Relaxed structures: Fm-3m SrF2(110) on Imma Zn2SnO4(001) [spinel (100)]

3 cells of SrF2(110) on 2 of Zn2SnO4(001), with [001] along [100]; the film is strained by +3.6% and +1.8% in the plane and −2.4% along its normal. The learned potential PET-MAD placed the film on the substrate, for up to three pairs of terminations. DFT then relaxed up to 6 Å on each side of the interface, with the rest of the substrate held and the rest of the film rigid, and the same atoms of each slab alone.

The interface (54 F, 96 O, 24 Sn, 27 Sr and 48 Zn atoms), relaxed in r2SCAN+rVV10:
249
Lattice="5.9844 0 0 0 12.4719 0 0 0 56" pbc="T T F"
Zn 2.978 4.676 6.873
Zn 2.978 10.912 6.873
O 5.98 0.123 7.122
O 5.983 2.992 7.123
O 5.98 6.359 7.122
O 5.983 9.228 7.123
O 2.989 0.202 7.312
Zn 1.309 1.557 7.264
Zn 4.669 1.558 7.258
O 2.989 2.913 7.31
O 2.989 6.438 7.312
Zn 1.309 7.793 7.264
Zn 4.669 7.794 7.258
O 2.989 9.149 7.31
Zn 5.981 4.676 7.988
Zn 5.981 10.912 7.988
O 1.63 4.675 9.348
O 1.63 10.911 9.348
Sn 2.992 0.018 9.422
O 1.607 1.558 9.424
O 4.376 1.558 9.425
Sn 2.992 3.098 9.421
O 4.353 4.677 9.351
Sn 2.992 6.254 9.422
O 1.607 7.794 9.424
O 4.376 7.794 9.425
Sn 2.992 9.334 9.421
O 4.353 10.913 9.351
Zn 0.001 1.558 10.622
Zn 0.001 7.794 10.622
O 2.992 3.232 11.454
Zn 1.496 4.677 11.548
Zn 4.488 4.677 11.548
O 2.992 6.123 11.454
O 2.992 9.468 11.454
Zn 1.496 10.913 11.548
Zn 4.488 10.913 11.548
O 2.992 12.359 11.454
O 0 3.224 11.675
O 0 6.13 11.675
O 0 9.46 11.675
O 0 12.366 11.675
Zn 2.992 1.559 12.492
Zn 2.992 7.795 12.492
Sn 0 0 13.713
O 1.399 1.559 13.719
O 4.585 1.559 13.719
Sn 0 3.118 13.713
O 1.399 4.677 13.708
O 4.585 4.677 13.708
Sn 0 6.236 13.713
O 1.399 7.795 13.719
O 4.585 7.795 13.719
Sn 0 9.354 13.713
O 1.399 10.913 13.708
O 4.585 10.913 13.708
Zn 2.992 4.677 14.935
Zn 2.992 10.913 14.935
O 0 0.106 15.751
O 0 3.013 15.751
O 0 6.341 15.751
O 0 9.248 15.751
Zn 1.496 1.559 15.878
Zn 4.488 1.559 15.878
Zn 1.496 7.795 15.878
Zn 4.488 7.795 15.878
O 2.992 0.106 16.005
O 2.992 3.013 16.005
O 2.992 6.341 16.005
O 2.992 9.248 16.005
Zn 0 4.677 16.821
Zn 0 10.913 16.821
Sn 2.992 0 18.043
O 1.593 1.559 18.037
O 4.391 1.559 18.037
Sn 2.992 3.118 18.043
O 1.593 4.677 18.049
O 4.391 4.677 18.049
Sn 2.992 6.236 18.043
O 1.593 7.795 18.037
O 4.391 7.795 18.037
Sn 2.992 9.354 18.043
O 1.593 10.913 18.049
O 4.391 10.913 18.049
Zn 0 1.559 19.265
Zn 0 7.795 19.265
O 2.992 3.224 20.081
O 2.992 6.13 20.081
O 2.992 9.46 20.081
O 2.992 12.366 20.081
Zn 1.496 4.677 20.208
Zn 4.488 4.677 20.208
Zn 1.496 10.913 20.208
Zn 4.488 10.913 20.208
O 0 3.224 20.335
O 0 6.13 20.335
O 0 9.46 20.335
O 0 12.366 20.335
Zn 2.992 1.559 21.151
Zn 2.992 7.795 21.151
Sn 0 0 22.373
O 1.399 1.559 22.379
O 4.585 1.559 22.379
Sn 0 3.118 22.373
O 1.399 4.677 22.367
O 4.585 4.677 22.367
Sn 0 6.236 22.373
O 1.399 7.795 22.379
O 4.585 7.795 22.379
Sn 0 9.354 22.373
O 1.399 10.913 22.367
O 4.585 10.913 22.367
Zn 2.992 4.677 23.595
Zn 2.992 10.913 23.595
O 0 0.106 24.411
O 0 3.013 24.411
O 0 6.341 24.411
O 0 9.248 24.411
Zn 1.496 1.559 24.538
Zn 4.488 1.559 24.538
Zn 1.496 7.795 24.538
Zn 4.488 7.795 24.538
O 2.992 0.106 24.665
O 2.992 3.013 24.665
O 2.992 6.341 24.665
O 2.992 9.248 24.665
Zn 0 4.677 25.481
Zn 0 10.913 25.481
Sn 2.994 0.013 26.691
O 1.595 1.565 26.701
O 4.393 1.564 26.695
Sn 2.997 3.123 26.708
O 1.59 4.671 26.724
O 4.394 4.672 26.718
Sn 2.995 6.217 26.698
O 1.613 7.785 26.672
O 4.37 7.788 26.668
Sn 2.989 9.361 26.692
O 1.603 10.929 26.702
O 4.38 10.925 26.692
Zn 5.981 7.738 27.815
Zn 0.002 1.574 27.937
O 2.991 3.221 28.749
O 2.989 6.124 28.739
O 2.999 9.472 28.729
O 3.005 12.386 28.736
O 0.005 9.471 28.764
Zn 4.479 10.952 28.835
Zn 1.479 4.661 28.913
Zn 1.523 10.963 28.856
O 5.954 3.201 29.037
Zn 4.467 4.66 28.951
O 5.96 6.154 28.965
O 5.976 12.362 28.99
Zn 2.993 7.787 29.748
Zn 3.022 1.573 29.822
Sn -0.001 9.316 30.734
O 1.393 1.511 31.013
O 1.35 4.717 30.996
Sn 5.968 6.265 31.001
O 4.604 7.85 31.018
O 1.401 7.859 31.027
O 1.351 10.812 31.029
Sn 5.972 12.432 31.034
Sn 0.004 3.105 31.09
O 4.648 4.699 31.131
O 4.65 10.815 31.055
O 4.61 1.522 31.157
Sr 2.859 9.519 32.887
F 0.261 6.405 33.006
F 0.322 12.418 33.036
F 0.667 3.107 33.064
Sr 2.656 5.209 33.157
Sr 2.584 1.233 33.312
F 3.788 3.207 33.52
F 3.468 7.364 33.623
F 3.518 11.605 33.654
F 1.061 9.473 34.629
Sr 5.474 7.344 35.148
F 1.164 5.201 35.171
F 4.189 9.465 35.171
Sr 5.479 11.576 35.192
F 1.103 1.2 35.256
F 4.142 1.176 35.323
Sr 5.524 3.233 35.27
F 4.161 5.282 35.275
F 1.048 7.442 37.088
Sr 2.576 9.453 37.095
F 1.057 11.462 37.116
Sr 2.564 1.147 37.213
F 1.085 3.229 37.226
F 4.004 3.231 37.236
Sr 2.564 5.304 37.173
F 4.018 7.397 37.181
F 4.008 11.517 37.199
F 1.047 1.144 39.164
F 4.08 1.143 39.164
Sr 5.556 3.222 39.164
F 1.047 5.302 39.164
F 4.08 5.3 39.164
Sr 5.556 7.38 39.164
F 1.047 9.459 39.164
F 4.08 9.457 39.164
Sr 5.556 11.537 39.164
Sr 2.564 1.143 41.157
F 1.088 3.221 41.157
F 4.039 3.223 41.157
Sr 2.564 5.301 41.157
F 1.088 7.378 41.157
F 4.039 7.38 41.157
Sr 2.564 9.458 41.157
F 1.088 11.536 41.157
F 4.039 11.538 41.157
F 1.047 1.144 43.151
F 4.08 1.143 43.151
Sr 5.556 3.222 43.151
F 1.047 5.302 43.151
F 4.08 5.3 43.151
Sr 5.556 7.38 43.151
F 1.047 9.459 43.151
F 4.08 9.457 43.151
Sr 5.556 11.537 43.151
Sr 2.564 1.145 45.117
Sr 2.564 5.302 45.117
Sr 2.564 9.46 45.117
F 1.086 3.221 45.157
F 4.046 3.221 45.157
F 1.086 7.378 45.157
F 4.046 7.378 45.157
F 1.086 11.536 45.157
F 4.046 11.536 45.157
F 1.042 1.142 47.114
F 4.083 1.141 47.113
F 1.042 5.299 47.114
F 4.083 5.298 47.113
F 1.042 9.456 47.114
F 4.083 9.455 47.113
Sr 5.556 3.22 47.219
Sr 5.556 7.377 47.219
Sr 5.556 11.534 47.219
Sr 2.564 1.139 48.967
Sr 2.564 5.296 48.967
Sr 2.564 9.454 48.967
F 1.197 3.219 49.105
F 3.931 3.218 49.104
F 1.197 7.376 49.105
F 3.931 7.375 49.104
F 1.197 11.533 49.105
F 3.931 11.533 49.104

The strained slab of Fm-3m SrF2(110) alone (54 F and 27 Sr atoms), relaxed in r2SCAN+rVV10:
81
Lattice="5.9844 0 0 0 12.4719 0 0 0 30.24" pbc="T T F"
F 1.3 2.961 7.172
F 4.552 2.96 7.172
F 1.301 7.119 7.172
F 4.55 7.117 7.173
F 1.3 11.275 7.173
F 4.551 11.273 7.172
Sr 5.919 0.882 7.311
Sr 5.919 5.039 7.311
Sr 5.917 9.195 7.31
Sr 2.927 2.962 9.054
Sr 2.926 7.12 9.056
Sr 2.925 11.276 9.054
F 1.454 0.883 9.164
F 4.398 0.882 9.163
F 1.456 5.04 9.164
F 4.398 5.039 9.164
F 1.453 9.196 9.164
F 4.395 9.196 9.164
F 1.411 2.963 11.122
F 4.437 2.962 11.122
F 1.412 7.12 11.122
F 4.437 7.12 11.122
F 1.41 11.277 11.123
F 4.435 11.276 11.122
Sr 5.918 0.885 11.162
Sr 5.918 5.042 11.161
Sr 5.916 9.2 11.162
F 1.449 0.884 13.127
F 4.399 0.886 13.127
Sr 2.924 2.963 13.127
F 1.449 5.041 13.127
F 4.399 5.043 13.127
Sr 2.924 7.121 13.127
F 1.449 9.198 13.127
F 4.399 9.2 13.127
Sr 2.924 11.278 13.127
Sr 5.917 0.885 15.121
F 1.407 2.964 15.12
F 4.441 2.962 15.121
Sr 5.917 5.042 15.121
F 1.407 7.122 15.12
F 4.441 7.12 15.121
Sr 5.917 9.199 15.121
F 1.407 11.279 15.12
F 4.441 11.277 15.121
F 1.449 0.884 17.114
F 4.399 0.886 17.114
Sr 2.924 2.963 17.114
F 1.449 5.041 17.114
F 4.399 5.043 17.114
Sr 2.924 7.121 17.114
F 1.449 9.198 17.114
F 4.399 9.2 17.114
Sr 2.924 11.278 17.114
Sr 5.917 0.886 19.08
F 1.415 2.962 19.12
F 4.439 2.962 19.12
Sr 5.917 5.043 19.08
F 1.415 7.12 19.12
F 4.439 7.12 19.12
Sr 5.917 9.201 19.08
F 1.415 11.277 19.12
F 4.439 11.277 19.12
F 1.452 0.882 21.076
F 4.395 0.883 21.077
F 1.452 5.039 21.076
F 4.395 5.04 21.077
F 1.452 9.197 21.076
F 4.395 9.197 21.077
Sr 2.924 2.961 21.182
Sr 2.924 7.118 21.182
Sr 2.924 11.276 21.182
Sr 5.917 0.88 22.93
Sr 5.917 5.038 22.93
Sr 5.917 9.195 22.93
F 1.3 2.959 23.067
F 4.55 2.96 23.069
F 1.3 7.117 23.067
F 4.55 7.117 23.069
F 1.3 11.274 23.067
F 4.55 11.274 23.069

The interface (54 F, 96 O, 24 Sn, 27 Sr and 48 Zn atoms), relaxed in r2SCAN+rVV10:
249
Lattice="5.9844 0 0 0 12.4719 0 0 0 56" pbc="T T F"
O 1.316 1.557 6.947
O 4.663 1.557 6.946
O 1.336 4.676 6.885
O 4.644 4.676 6.881
O 1.316 7.793 6.947
O 4.663 7.793 6.946
O 1.336 10.912 6.885
O 4.644 10.912 6.881
Sn 5.982 3.121 7.094
Sn 5.983 6.23 7.093
Sn 5.982 9.357 7.094
Sn 5.983 12.466 7.093
Zn 2.992 4.674 8.062
Zn 2.992 10.91 8.062
O 5.979 0.104 9.1
Zn 1.52 1.557 9.093
Zn 4.455 1.558 9.088
O 5.981 3.012 9.1
O 5.979 6.34 9.1
Zn 1.52 7.793 9.093
Zn 4.455 7.794 9.088
O 5.981 9.248 9.1
O 2.989 0.082 9.215
O 2.988 3.032 9.216
O 2.989 6.318 9.215
O 2.988 9.268 9.216
Zn -0.001 4.676 10.126
Zn -0.001 10.912 10.126
Sn 2.992 -0.001 11.266
O 1.601 1.558 11.26
O 4.383 1.558 11.262
Sn 2.993 3.117 11.266
O 1.602 4.675 11.306
O 4.38 4.677 11.306
Sn 2.992 6.235 11.266
O 1.601 7.794 11.26
O 4.383 7.794 11.262
Sn 2.993 9.353 11.266
O 1.602 10.911 11.306
O 4.38 10.912 11.306
Zn 0 1.559 12.49
Zn 0 7.795 12.49
O 2.992 3.224 13.306
O 2.992 6.13 13.306
O 2.992 9.46 13.306
O 2.992 12.366 13.306
Zn 1.496 4.677 13.433
Zn 4.488 4.677 13.433
Zn 1.496 10.913 13.433
Zn 4.488 10.913 13.433
O 0 3.224 13.56
O 0 6.13 13.56
O 0 9.46 13.56
O 0 12.366 13.56
Zn 2.992 1.559 14.376
Zn 2.992 7.795 14.376
Sn 0 0 15.598
O 1.399 1.559 15.603
O 4.585 1.559 15.603
Sn 0 3.118 15.598
O 1.399 4.677 15.592
O 4.585 4.677 15.592
Sn 0 6.236 15.598
O 1.399 7.795 15.603
O 4.585 7.795 15.603
Sn 0 9.354 15.598
O 1.399 10.913 15.592
O 4.585 10.913 15.592
Zn 2.992 4.677 16.82
Zn 2.992 10.913 16.82
O 0 0.106 17.636
O 0 3.013 17.636
O 0 6.341 17.636
O 0 9.248 17.636
Zn 1.496 1.559 17.762
Zn 4.488 1.559 17.762
Zn 1.496 7.795 17.762
Zn 4.488 7.795 17.762
O 2.992 0.106 17.889
O 2.992 3.013 17.889
O 2.992 6.341 17.889
O 2.992 9.248 17.889
Zn 0 4.677 18.706
Zn 0 10.913 18.706
Sn 2.992 0 19.927
O 1.593 1.559 19.922
O 4.391 1.559 19.922
Sn 2.992 3.118 19.927
O 1.593 4.677 19.933
O 4.391 4.677 19.933
Sn 2.992 6.236 19.927
O 1.593 7.795 19.922
O 4.391 7.795 19.922
Sn 2.992 9.354 19.927
O 1.593 10.913 19.933
O 4.391 10.913 19.933
Zn 0 1.559 21.149
Zn 0 7.795 21.149
O 2.992 3.224 21.965
O 2.992 6.13 21.965
O 2.992 9.46 21.965
O 2.992 12.366 21.965
Zn 1.496 4.677 22.092
Zn 4.488 4.677 22.092
Zn 1.496 10.913 22.092
Zn 4.488 10.913 22.092
O 0 3.224 22.219
O 0 6.13 22.219
O 0 9.46 22.219
O 0 12.366 22.219
Zn 2.992 1.559 23.035
Zn 2.992 7.795 23.035
Sn 0 0 24.257
O 1.399 1.559 24.263
O 4.585 1.559 24.263
Sn 0 3.118 24.257
O 1.399 4.677 24.251
O 4.585 4.677 24.251
Sn 0 6.236 24.257
O 1.399 7.795 24.263
O 4.585 7.795 24.263
Sn 0 9.354 24.257
O 1.399 10.913 24.251
O 4.585 10.913 24.251
Zn 2.992 4.677 25.479
Zn 2.992 10.913 25.479
O 0.001 0.084 26.297
O 0.003 2.993 26.286
O 0 6.374 26.285
O 5.984 9.259 26.296
Zn 1.489 1.525 26.407
Zn 4.497 1.524 26.405
Zn 1.5 7.831 26.439
Zn 4.482 7.833 26.437
O 2.99 0.095 26.543
O 2.991 2.98 26.462
O 2.993 6.365 26.525
O 2.99 9.268 26.61
Zn 0.011 4.692 27.279
Zn 5.983 10.897 27.41
Sn 2.996 3.121 28.467
O 1.609 4.677 28.477
O 4.388 4.678 28.467
O 1.622 1.558 28.583
O 4.373 1.554 28.556
Sn 2.996 6.25 28.553
O 1.599 7.793 28.637
O 4.38 7.797 28.633
O 1.595 10.908 28.627
O 4.386 10.907 28.636
Sn 2.994 12.439 28.574
Sn 2.987 9.357 28.678
Zn 5.958 1.6 29.829
Zn 5.972 7.795 29.957
O 3.034 3.313 30.505
Zn 4.664 4.596 30.496
Zn 1.386 4.656 30.54
O 2.989 6.012 30.597
O 2.984 12.33 30.638
O 2.974 9.458 30.75
Zn 1.369 10.966 30.846
Zn 4.607 10.992 30.842
O 0.068 3.235 30.914
O 5.969 6.051 30.878
O 5.967 9.501 30.921
O 0.011 12.469 30.909
Zn 2.734 1.613 31.23
Zn 2.931 7.692 31.523
F 2.169 2.014 33.001
F 1.568 7.339 33.053
F 4.294 7.323 33.063
F 1.396 11.206 33.147
F 4.481 11.23 33.129
Sr 5.937 0.86 33.208
Sr 5.835 5.277 33.218
Sr 5.916 9.246 33.299
F 4.975 3.073 33.674
F 1.472 5.037 35.004
Sr 3.022 2.917 35.141
Sr 2.914 11.293 35.094
F 4.382 0.813 35.191
F 1.428 0.859 35.245
F 4.381 5.231 35.184
Sr 2.909 7.185 35.206
F 1.445 9.195 35.236
F 4.373 9.198 35.223
F 1.446 3.005 37.132
F 4.465 2.98 37.15
F 1.393 7.09 37.149
Sr 5.919 0.874 37.165
Sr 5.925 5.033 37.152
F 4.444 7.141 37.19
Sr 5.905 9.228 37.199
F 1.408 11.27 37.17
F 4.437 11.276 37.167
F 1.447 0.889 39.154
F 4.398 0.89 39.153
Sr 2.923 2.968 39.154
F 1.447 5.046 39.154
F 4.398 5.048 39.153
Sr 2.923 7.125 39.154
F 1.447 9.203 39.154
F 4.398 9.205 39.153
Sr 2.923 11.283 39.154
Sr 5.915 0.889 41.147
F 1.405 2.969 41.147
F 4.439 2.967 41.147
Sr 5.915 5.047 41.147
F 1.405 7.126 41.147
F 4.439 7.125 41.147
Sr 5.915 9.204 41.147
F 1.405 11.284 41.147
F 4.439 11.282 41.147
F 1.447 0.889 43.141
F 4.398 0.89 43.14
Sr 2.923 2.968 43.141
F 1.447 5.046 43.141
F 4.398 5.048 43.14
Sr 2.923 7.125 43.141
F 1.447 9.203 43.141
F 4.398 9.205 43.14
Sr 2.923 11.283 43.141
Sr 5.915 0.891 45.107
F 1.413 2.967 45.147
F 4.437 2.967 45.147
Sr 5.915 5.048 45.107
F 1.413 7.124 45.147
F 4.437 7.124 45.147
Sr 5.915 9.206 45.107
F 1.413 11.282 45.147
F 4.437 11.282 45.147
F 1.45 0.887 47.103
F 4.393 0.888 47.104
F 1.45 5.044 47.103
F 4.393 5.045 47.104
F 1.45 9.201 47.103
F 4.393 9.202 47.104
Sr 2.923 2.966 47.209
Sr 2.923 7.123 47.209
Sr 2.923 11.28 47.209
Sr 5.915 0.885 48.956
Sr 5.915 5.043 48.956
Sr 5.915 9.2 48.956
F 1.298 2.964 49.094
F 4.548 2.965 49.095
F 1.298 7.122 49.094
F 4.548 7.122 49.095
F 1.298 11.279 49.094
F 4.548 11.279 49.095
